Relaxed surfaces of Rh7CaMg3P6 (R-3m)

Miller indices refer to the conventional cell with roughly a = 11.2 Å, c = 6.9 Å. A slab's termination, or an adsorbate's site, needn't be the most stable one. Unless it was free, the lattice is the bulk crystal's, which may come from another functional.

A (40-41) slab (8 Ca, 24 Mg, 48 P and 56 Rh atoms), relaxed in RPBE with the first 95 atoms held:
136
Lattice="11.3028 0 0 0.184 19.6822 0 0 0 24.3108" pbc="T T F"
Rh 11.292 0.008 6.901
P 3.752 4.398 7.039
P 9.501 14.255 7.034
Ca 2.934 11.481 7.142
P 5.604 1.019 7.19
Ca 8.386 1.705 7.154
P 7.607 4.464 7.185
Mg 0.082 6.538 7.17
P 11.375 10.871 7.191
P 2.061 14.27 7.193
Mg 5.832 16.399 7.169
Rh 1.454 4.025 7.448
Rh 8.694 16.441 7.447
Mg 3.008 1.755 7.477
Mg 5.684 6.356 7.489
Rh 2.905 6.547 7.468
Rh 8.533 6.567 7.525
Rh 9.961 9.026 7.52
Mg 8.771 11.617 7.492
Rh 7.211 13.938 7.468
Mg 11.441 16.178 7.48
Rh 2.946 16.428 7.496
Rh 4.381 18.873 7.504
Rh 9.932 4.17 7.563
Rh 1.409 8.97 7.583
Rh 4.365 14.052 7.584
Rh 7.175 18.829 7.565
P 11.32 2.149 7.736
P 3.817 8.719 7.711
P 7.585 8.765 7.709
P 5.77 12.081 7.707
P 2.013 18.617 7.73
P 9.62 18.611 7.734
Rh 5.705 3.268 8.678
Rh 0.155 13.1 8.681
P 11.335 4.437 9.41
P 1.896 7.631 9.41
P 9.591 7.596 9.386
P 5.776 14.278 9.41
P 4.032 17.437 9.386
P 7.639 17.472 9.41
Rh 2.849 0.011 9.71
Rh 1.438 2.41 9.744
Ca 2.895 4.907 9.744
Mg 8.546 4.907 9.744
Rh 4.352 7.404 9.744
Rh 7.135 7.355 9.71
Mg 0.115 9.828 9.744
Mg 5.766 9.828 9.744
Rh 8.592 9.852 9.71
Rh 7.181 12.252 9.744
Mg 2.987 14.748 9.744
Ca 8.638 14.748 9.744
Rh 1.576 17.196 9.71
Rh 10.095 17.245 9.744
Mg 0.207 19.669 9.744
Mg 5.858 19.669 9.744
Rh 9.957 2.459 9.778
Rh 2.941 9.803 9.778
Rh 4.398 12.3 9.778
Rh 8.684 19.644 9.778
P 3.894 2.184 10.078
P 7.501 2.219 10.102
P 5.757 5.377 10.078
P 9.637 12.025 10.078
P 1.942 12.06 10.102
P 0.198 15.218 10.078
Rh 0.092 6.543 10.905
Rh 5.835 16.384 10.905
P 9.545 1.026 11.708
P 1.85 1.061 11.733
P 5.73 7.709 11.733
P 3.986 10.867 11.708
P 7.593 10.902 11.733
P 0.17 17.55 11.733
Rh 7.089 0.786 12.032
Rh 8.546 3.282 12.032
Rh 1.53 10.627 12.032
Rh 2.987 13.123 12.032
Rh 4.306 0.834 12.067
Rh 2.895 3.234 12.101
Mg 0.069 3.258 12.067
Mg 5.72 3.258 12.067
Rh 4.352 5.73 12.101
Rh 7.135 5.682 12.067
Mg 2.941 8.179 12.067
Ca 8.592 8.179 12.067
Rh 10.049 10.675 12.067
Mg 0.161 13.099 12.067
Mg 5.812 13.099 12.067
Rh 8.638 13.075 12.101
Rh 1.576 15.523 12.067
Rh 10.095 15.571 12.101
Ca 3.033 18.02 12.067
Mg 8.684 18.02 12.067
P 9.572 5.477 12.427
P 0.123 8.66 12.412
P 4.011 15.315 12.415
P 5.87 18.493 12.429
P 1.915 5.485 12.469
P 7.664 15.311 12.465
Rh 5.771 9.827 13.129
Rh 0.223 19.658 13.132
P 5.73 1.095 14.077
P 3.92 4.307 14.087
P 7.611 4.314 14.079
P 0.159 10.846 14.107
P 2.113 14.206 14.103
P 9.654 14.157 14.109
Rh 1.558 8.874 14.226
Rh 4.519 13.96 14.228
Mg 2.739 1.493 14.338
Rh 1.552 4.045 14.325
Rh 10.055 4.099 14.25
Rh 2.99 6.499 14.333
Mg 5.787 6.748 14.334
Mg 8.46 11.312 14.323
Rh 7.276 13.89 14.311
Rh 8.711 16.357 14.305
Mg 0.243 16.563 14.327
Rh 7.3 18.755 14.253
Rh 8.528 6.49 14.376
Rh 10.01 8.994 14.353
Rh 3.016 16.384 14.352
Rh 4.468 18.906 14.375
P 0.136 2.222 14.618
P 3.864 8.662 14.616
P 5.85 12.053 14.618
Mg 5.849 16.387 14.649
P 9.627 18.466 14.623
Ca 8.659 1.541 14.658
Mg 0.094 6.528 14.653
Ca 2.991 11.447 14.67
P 7.718 8.678 14.777
P 2.165 18.535 14.771
Rh 5.758 3.233 14.914

A (40-41) slab with O added as an adsorbate (8 Ca, 24 Mg, 1 O, 48 P and 56 Rh atoms), relaxed in RPBE with the first 95 atoms held:
137
Lattice="11.3028 0 0 0.184 19.6822 0 0 0 24.3108" pbc="T T F"
Rh 11.292 0.008 6.901
P 3.752 4.398 7.039
P 9.501 14.255 7.034
Ca 2.934 11.481 7.142
P 5.604 1.019 7.19
Ca 8.386 1.705 7.154
P 7.607 4.464 7.185
Mg 0.082 6.538 7.17
P 11.375 10.871 7.191
P 2.061 14.27 7.193
Mg 5.832 16.399 7.169
Rh 1.454 4.025 7.448
Rh 8.694 16.441 7.447
Mg 3.008 1.755 7.477
Mg 5.684 6.356 7.489
Rh 2.905 6.547 7.468
Rh 8.533 6.567 7.525
Rh 9.961 9.026 7.52
Mg 8.771 11.617 7.492
Rh 7.211 13.938 7.468
Mg 11.441 16.178 7.48
Rh 2.946 16.428 7.496
Rh 4.381 18.873 7.504
Rh 9.932 4.17 7.563
Rh 1.409 8.97 7.583
Rh 4.365 14.052 7.584
Rh 7.175 18.829 7.565
P 11.32 2.149 7.736
P 3.817 8.719 7.711
P 7.585 8.765 7.709
P 5.77 12.081 7.707
P 2.013 18.617 7.73
P 9.62 18.611 7.734
Rh 5.705 3.268 8.678
Rh 0.155 13.1 8.681
P 11.335 4.437 9.41
P 1.896 7.631 9.41
P 9.591 7.596 9.386
P 5.776 14.278 9.41
P 4.032 17.437 9.386
P 7.639 17.472 9.41
Rh 2.849 0.011 9.71
Rh 1.438 2.41 9.744
Ca 2.895 4.907 9.744
Mg 8.546 4.907 9.744
Rh 4.352 7.404 9.744
Rh 7.135 7.355 9.71
Mg 0.115 9.828 9.744
Mg 5.766 9.828 9.744
Rh 8.592 9.852 9.71
Rh 7.181 12.252 9.744
Mg 2.987 14.748 9.744
Ca 8.638 14.748 9.744
Rh 1.576 17.196 9.71
Rh 10.095 17.245 9.744
Mg 0.207 19.669 9.744
Mg 5.858 19.669 9.744
Rh 9.957 2.459 9.778
Rh 2.941 9.803 9.778
Rh 4.398 12.3 9.778
Rh 8.684 19.644 9.778
P 3.894 2.184 10.078
P 7.501 2.219 10.102
P 5.757 5.377 10.078
P 9.637 12.025 10.078
P 1.942 12.06 10.102
P 0.198 15.218 10.078
Rh 0.092 6.543 10.905
Rh 5.835 16.384 10.905
P 9.545 1.026 11.708
P 1.85 1.061 11.733
P 5.73 7.709 11.733
P 3.986 10.867 11.708
P 7.593 10.902 11.733
P 0.17 17.55 11.733
Rh 7.089 0.786 12.032
Rh 8.546 3.282 12.032
Rh 1.53 10.627 12.032
Rh 2.987 13.123 12.032
Rh 4.306 0.834 12.067
Rh 2.895 3.234 12.101
Mg 0.069 3.258 12.067
Mg 5.72 3.258 12.067
Rh 4.352 5.73 12.101
Rh 7.135 5.682 12.067
Mg 2.941 8.179 12.067
Ca 8.592 8.179 12.067
Rh 10.049 10.675 12.067
Mg 0.161 13.099 12.067
Mg 5.812 13.099 12.067
Rh 8.638 13.075 12.101
Rh 1.576 15.523 12.067
Rh 10.095 15.571 12.101
Ca 3.033 18.02 12.067
Mg 8.684 18.02 12.067
P 9.572 5.476 12.426
P 0.128 8.655 12.405
P 4.063 15.339 12.352
P 5.872 18.497 12.432
P 1.917 5.489 12.471
P 7.679 15.307 12.475
Rh 5.769 9.827 13.127
Rh 0.224 19.667 13.136
P 5.736 1.106 14.074
P 3.921 4.315 14.088
P 7.61 4.312 14.077
P 0.127 10.811 14.09
P 2.283 14.249 14.069
P 9.672 14.166 14.105
Rh 10.058 4.102 14.249
Rh 1.557 8.875 14.225
Rh 4.59 13.996 14.177
Mg 2.75 1.508 14.341
Rh 1.555 4.052 14.325
Rh 2.998 6.508 14.336
Mg 5.782 6.761 14.333
Rh 10.002 8.968 14.346
Mg 8.47 11.304 14.327
Rh 7.311 13.883 14.33
Rh 3.036 16.405 14.339
Rh 8.72 16.363 14.313
Mg 0.25 16.644 14.319
Rh 7.305 18.765 14.256
Rh 8.523 6.482 14.377
Rh 4.478 18.914 14.378
P 0.141 2.225 14.617
P 3.857 8.69 14.605
P 5.856 12.049 14.605
P 9.624 18.48 14.63
Ca 8.662 1.55 14.663
Mg 0.101 6.527 14.656
Mg 5.882 16.407 14.668
P 7.709 8.672 14.779
Ca 2.902 11.523 14.842
P 2.178 18.561 14.776
Rh 5.759 3.24 14.917
O 1.588 13.435 15.206

A (40-41) slab with O added as an adsorbate (8 Ca, 24 Mg, 1 O, 48 P and 56 Rh atoms), relaxed in RPBE with the first 95 atoms held:
137
Lattice="11.3028 0 0 0.184 19.6822 0 0 0 24.3108" pbc="T T F"
Rh 11.292 0.008 6.901
P 3.752 4.398 7.039
P 9.501 14.255 7.034
Ca 2.934 11.481 7.142
P 5.604 1.019 7.19
Ca 8.386 1.705 7.154
P 7.607 4.464 7.185
Mg 0.082 6.538 7.17
P 11.375 10.871 7.191
P 2.061 14.27 7.193
Mg 5.832 16.399 7.169
Rh 1.454 4.025 7.448
Rh 8.694 16.441 7.447
Mg 3.008 1.755 7.477
Mg 5.684 6.356 7.489
Rh 2.905 6.547 7.468
Rh 8.533 6.567 7.525
Rh 9.961 9.026 7.52
Mg 8.771 11.617 7.492
Rh 7.211 13.938 7.468
Mg 11.441 16.178 7.48
Rh 2.946 16.428 7.496
Rh 4.381 18.873 7.504
Rh 9.932 4.17 7.563
Rh 1.409 8.97 7.583
Rh 4.365 14.052 7.584
Rh 7.175 18.829 7.565
P 11.32 2.149 7.736
P 3.817 8.719 7.711
P 7.585 8.765 7.709
P 5.77 12.081 7.707
P 2.013 18.617 7.73
P 9.62 18.611 7.734
Rh 5.705 3.268 8.678
Rh 0.155 13.1 8.681
P 11.335 4.437 9.41
P 1.896 7.631 9.41
P 9.591 7.596 9.386
P 5.776 14.278 9.41
P 4.032 17.437 9.386
P 7.639 17.472 9.41
Rh 2.849 0.011 9.71
Rh 1.438 2.41 9.744
Ca 2.895 4.907 9.744
Mg 8.546 4.907 9.744
Rh 4.352 7.404 9.744
Rh 7.135 7.355 9.71
Mg 0.115 9.828 9.744
Mg 5.766 9.828 9.744
Rh 8.592 9.852 9.71
Rh 7.181 12.252 9.744
Mg 2.987 14.748 9.744
Ca 8.638 14.748 9.744
Rh 1.576 17.196 9.71
Rh 10.095 17.245 9.744
Mg 0.207 19.669 9.744
Mg 5.858 19.669 9.744
Rh 9.957 2.459 9.778
Rh 2.941 9.803 9.778
Rh 4.398 12.3 9.778
Rh 8.684 19.644 9.778
P 3.894 2.184 10.078
P 7.501 2.219 10.102
P 5.757 5.377 10.078
P 9.637 12.025 10.078
P 1.942 12.06 10.102
P 0.198 15.218 10.078
Rh 0.092 6.543 10.905
Rh 5.835 16.384 10.905
P 9.545 1.026 11.708
P 1.85 1.061 11.733
P 5.73 7.709 11.733
P 3.986 10.867 11.708
P 7.593 10.902 11.733
P 0.17 17.55 11.733
Rh 7.089 0.786 12.032
Rh 8.546 3.282 12.032
Rh 1.53 10.627 12.032
Rh 2.987 13.123 12.032
Rh 4.306 0.834 12.067
Rh 2.895 3.234 12.101
Mg 0.069 3.258 12.067
Mg 5.72 3.258 12.067
Rh 4.352 5.73 12.101
Rh 7.135 5.682 12.067
Mg 2.941 8.179 12.067
Ca 8.592 8.179 12.067
Rh 10.049 10.675 12.067
Mg 0.161 13.099 12.067
Mg 5.812 13.099 12.067
Rh 8.638 13.075 12.101
Rh 1.576 15.523 12.067
Rh 10.095 15.571 12.101
Ca 3.033 18.02 12.067
Mg 8.684 18.02 12.067
P 9.574 5.477 12.423
P 0.122 8.662 12.407
P 4.011 15.323 12.409
P 7.6 15.332 12.4
P 5.861 18.507 12.448
P 1.916 5.486 12.467
Rh 5.771 9.826 13.135
Rh 0.214 19.656 13.128
P 5.694 1.124 14.074
P 3.912 4.306 14.085
P 7.61 4.315 14.078
P 0.154 10.847 14.102
P 2.185 14.186 14.087
P 9.526 14.363 14.111
Rh 10.054 4.104 14.25
Rh 1.558 8.874 14.224
Rh 4.549 13.962 14.219
Rh 8.572 16.446 14.211
Mg 2.707 1.485 14.338
Rh 1.548 4.049 14.323
Rh 2.993 6.498 14.335
Mg 5.787 6.75 14.331
Mg 8.418 11.273 14.313
Rh 7.284 13.88 14.321
Rh 7.265 18.818 14.285
Rh 8.529 6.486 14.376
Rh 10.015 8.989 14.352
Rh 3.009 16.389 14.353
Rh 4.431 18.921 14.388
Mg 0.205 16.195 14.522
P 0.13 2.228 14.624
P 3.862 8.661 14.615
P 5.837 12.046 14.624
P 9.641 18.471 14.59
Ca 8.658 1.548 14.657
Mg 0.098 6.528 14.65
Ca 2.984 11.443 14.686
Mg 5.801 16.413 14.682
P 2.112 18.509 14.742
P 7.723 8.667 14.788
Rh 5.751 3.253 14.925
O 10.682 14.314 15.17

A (40-41) slab with CO added as an adsorbate (1 C, 8 Ca, 24 Mg, 1 O, 48 P and 56 Rh atoms), relaxed in RPBE with the first 95 atoms held:
138
Lattice="11.3028 0 0 0.184 19.6822 0 0 0 24.3108" pbc="T T F"
Rh 11.292 0.008 6.901
P 3.752 4.398 7.039
P 9.501 14.255 7.034
Ca 2.934 11.481 7.142
P 5.604 1.019 7.19
Ca 8.386 1.705 7.154
P 7.607 4.464 7.185
Mg 0.082 6.538 7.17
P 11.375 10.871 7.191
P 2.061 14.27 7.193
Mg 5.832 16.399 7.169
Rh 1.454 4.025 7.448
Rh 8.694 16.441 7.447
Mg 3.008 1.755 7.477
Mg 5.684 6.356 7.489
Rh 2.905 6.547 7.468
Rh 8.533 6.567 7.525
Rh 9.961 9.026 7.52
Mg 8.771 11.617 7.492
Rh 7.211 13.938 7.468
Mg 11.441 16.178 7.48
Rh 2.946 16.428 7.496
Rh 4.381 18.873 7.504
Rh 9.932 4.17 7.563
Rh 1.409 8.97 7.583
Rh 4.365 14.052 7.584
Rh 7.175 18.829 7.565
P 11.32 2.149 7.736
P 3.817 8.719 7.711
P 7.585 8.765 7.709
P 5.77 12.081 7.707
P 2.013 18.617 7.73
P 9.62 18.611 7.734
Rh 5.705 3.268 8.678
Rh 0.155 13.1 8.681
P 11.335 4.437 9.41
P 1.896 7.631 9.41
P 9.591 7.596 9.386
P 5.776 14.278 9.41
P 4.032 17.437 9.386
P 7.639 17.472 9.41
Rh 2.849 0.011 9.71
Rh 1.438 2.41 9.744
Ca 2.895 4.907 9.744
Mg 8.546 4.907 9.744
Rh 4.352 7.404 9.744
Rh 7.135 7.355 9.71
Mg 0.115 9.828 9.744
Mg 5.766 9.828 9.744
Rh 8.592 9.852 9.71
Rh 7.181 12.252 9.744
Mg 2.987 14.748 9.744
Ca 8.638 14.748 9.744
Rh 1.576 17.196 9.71
Rh 10.095 17.245 9.744
Mg 0.207 19.669 9.744
Mg 5.858 19.669 9.744
Rh 9.957 2.459 9.778
Rh 2.941 9.803 9.778
Rh 4.398 12.3 9.778
Rh 8.684 19.644 9.778
P 3.894 2.184 10.078
P 7.501 2.219 10.102
P 5.757 5.377 10.078
P 9.637 12.025 10.078
P 1.942 12.06 10.102
P 0.198 15.218 10.078
Rh 0.092 6.543 10.905
Rh 5.835 16.384 10.905
P 9.545 1.026 11.708
P 1.85 1.061 11.733
P 5.73 7.709 11.733
P 3.986 10.867 11.708
P 7.593 10.902 11.733
P 0.17 17.55 11.733
Rh 7.089 0.786 12.032
Rh 8.546 3.282 12.032
Rh 1.53 10.627 12.032
Rh 2.987 13.123 12.032
Rh 4.306 0.834 12.067
Rh 2.895 3.234 12.101
Mg 0.069 3.258 12.067
Mg 5.72 3.258 12.067
Rh 4.352 5.73 12.101
Rh 7.135 5.682 12.067
Mg 2.941 8.179 12.067
Ca 8.592 8.179 12.067
Rh 10.049 10.675 12.067
Mg 0.161 13.099 12.067
Mg 5.812 13.099 12.067
Rh 8.638 13.075 12.101
Rh 1.576 15.523 12.067
Rh 10.095 15.571 12.101
Ca 3.033 18.02 12.067
Mg 8.684 18.02 12.067
P 9.574 5.475 12.426
P 0.122 8.658 12.41
P 4.02 15.319 12.411
P 5.875 18.493 12.425
P 1.917 5.484 12.471
P 7.671 15.273 12.481
Rh 5.76 9.835 13.106
Rh 0.225 19.659 13.128
P 5.74 1.083 14.084
P 3.924 4.301 14.086
P 7.612 4.309 14.077
P 0.16 10.837 14.103
P 9.78 14.135 14.056
P 2.178 14.2 14.115
Rh 1.561 8.864 14.22
Rh 4.566 13.939 14.196
Rh 7.311 18.745 14.248
Mg 2.744 1.489 14.341
Rh 1.556 4.041 14.326
Rh 10.057 4.095 14.25
Rh 2.996 6.492 14.337
Mg 5.793 6.75 14.334
Mg 8.452 11.289 14.338
Rh 8.742 16.323 14.327
Mg 0.266 16.575 14.325
Rh 8.534 6.483 14.377
Rh 10.022 8.982 14.357
Rh 3.036 16.38 14.351
Rh 4.476 18.904 14.37
P 0.139 2.218 14.616
P 3.866 8.659 14.607
P 5.776 11.988 14.568
Rh 7.416 13.848 14.566
Mg 5.872 16.378 14.613
P 9.625 18.446 14.602
Ca 8.666 1.534 14.659
Mg 0.1 6.519 14.655
Ca 2.96 11.442 14.714
P 7.728 8.668 14.785
P 2.178 18.537 14.775
Rh 5.762 3.225 14.913
C 7.403 14.05 16.435
O 7.438 14.175 17.591

A (40-41) slab with CO added as an adsorbate (1 C, 8 Ca, 24 Mg, 1 O, 48 P and 56 Rh atoms), relaxed in RPBE with the first 95 atoms held:
138
Lattice="11.3028 0 0 0.184 19.6822 0 0 0 24.3108" pbc="T T F"
Rh 11.292 0.008 6.901
P 3.752 4.398 7.039
P 9.501 14.255 7.034
Ca 2.934 11.481 7.142
P 5.604 1.019 7.19
Ca 8.386 1.705 7.154
P 7.607 4.464 7.185
Mg 0.082 6.538 7.17
P 11.375 10.871 7.191
P 2.061 14.27 7.193
Mg 5.832 16.399 7.169
Rh 1.454 4.025 7.448
Rh 8.694 16.441 7.447
Mg 3.008 1.755 7.477
Mg 5.684 6.356 7.489
Rh 2.905 6.547 7.468
Rh 8.533 6.567 7.525
Rh 9.961 9.026 7.52
Mg 8.771 11.617 7.492
Rh 7.211 13.938 7.468
Mg 11.441 16.178 7.48
Rh 2.946 16.428 7.496
Rh 4.381 18.873 7.504
Rh 9.932 4.17 7.563
Rh 1.409 8.97 7.583
Rh 4.365 14.052 7.584
Rh 7.175 18.829 7.565
P 11.32 2.149 7.736
P 3.817 8.719 7.711
P 7.585 8.765 7.709
P 5.77 12.081 7.707
P 2.013 18.617 7.73
P 9.62 18.611 7.734
Rh 5.705 3.268 8.678
Rh 0.155 13.1 8.681
P 11.335 4.437 9.41
P 1.896 7.631 9.41
P 9.591 7.596 9.386
P 5.776 14.278 9.41
P 4.032 17.437 9.386
P 7.639 17.472 9.41
Rh 2.849 0.011 9.71
Rh 1.438 2.41 9.744
Ca 2.895 4.907 9.744
Mg 8.546 4.907 9.744
Rh 4.352 7.404 9.744
Rh 7.135 7.355 9.71
Mg 0.115 9.828 9.744
Mg 5.766 9.828 9.744
Rh 8.592 9.852 9.71
Rh 7.181 12.252 9.744
Mg 2.987 14.748 9.744
Ca 8.638 14.748 9.744
Rh 1.576 17.196 9.71
Rh 10.095 17.245 9.744
Mg 0.207 19.669 9.744
Mg 5.858 19.669 9.744
Rh 9.957 2.459 9.778
Rh 2.941 9.803 9.778
Rh 4.398 12.3 9.778
Rh 8.684 19.644 9.778
P 3.894 2.184 10.078
P 7.501 2.219 10.102
P 5.757 5.377 10.078
P 9.637 12.025 10.078
P 1.942 12.06 10.102
P 0.198 15.218 10.078
Rh 0.092 6.543 10.905
Rh 5.835 16.384 10.905
P 9.545 1.026 11.708
P 1.85 1.061 11.733
P 5.73 7.709 11.733
P 3.986 10.867 11.708
P 7.593 10.902 11.733
P 0.17 17.55 11.733
Rh 7.089 0.786 12.032
Rh 8.546 3.282 12.032
Rh 1.53 10.627 12.032
Rh 2.987 13.123 12.032
Rh 4.306 0.834 12.067
Rh 2.895 3.234 12.101
Mg 0.069 3.258 12.067
Mg 5.72 3.258 12.067
Rh 4.352 5.73 12.101
Rh 7.135 5.682 12.067
Mg 2.941 8.179 12.067
Ca 8.592 8.179 12.067
Rh 10.049 10.675 12.067
Mg 0.161 13.099 12.067
Mg 5.812 13.099 12.067
Rh 8.638 13.075 12.101
Rh 1.576 15.523 12.067
Rh 10.095 15.571 12.101
Ca 3.033 18.02 12.067
Mg 8.684 18.02 12.067
P 9.579 5.481 12.421
P 0.125 8.656 12.415
P 4.01 15.316 12.418
P 5.868 18.489 12.421
P 1.929 5.474 12.484
P 7.664 15.316 12.467
Rh 5.78 9.826 13.13
Rh 0.214 19.658 13.132
P 5.685 1.047 14.079
P 4.001 4.255 14.084
P 7.641 4.373 14.082
P 0.176 10.838 14.107
P 2.107 14.194 14.099
P 9.658 14.157 14.104
Rh 10.067 4.101 14.241
Rh 1.573 8.858 14.222
Rh 4.519 13.957 14.229
Rh 7.297 18.761 14.246
Rh 1.58 4.029 14.336
Rh 3.021 6.468 14.347
Mg 5.805 6.733 14.347
Mg 8.471 11.32 14.324
Rh 7.278 13.893 14.31
Rh 8.707 16.364 14.305
Mg 0.234 16.567 14.327
Mg 2.74 1.482 14.352
Rh 8.556 6.525 14.362
Rh 10.019 8.998 14.35
Rh 3.009 16.374 14.352
Rh 4.447 18.868 14.363
P 0.124 2.225 14.609
P 3.871 8.643 14.614
P 5.854 12.055 14.617
P 9.612 18.487 14.614
Ca 8.604 1.58 14.737
Mg 0.11 6.52 14.661
Ca 3.003 11.434 14.673
Mg 5.849 16.385 14.659
P 7.714 8.697 14.77
P 2.144 18.529 14.769
Rh 5.854 3.174 15.125
C 6.548 2.748 16.85
O 6.852 2.555 17.96
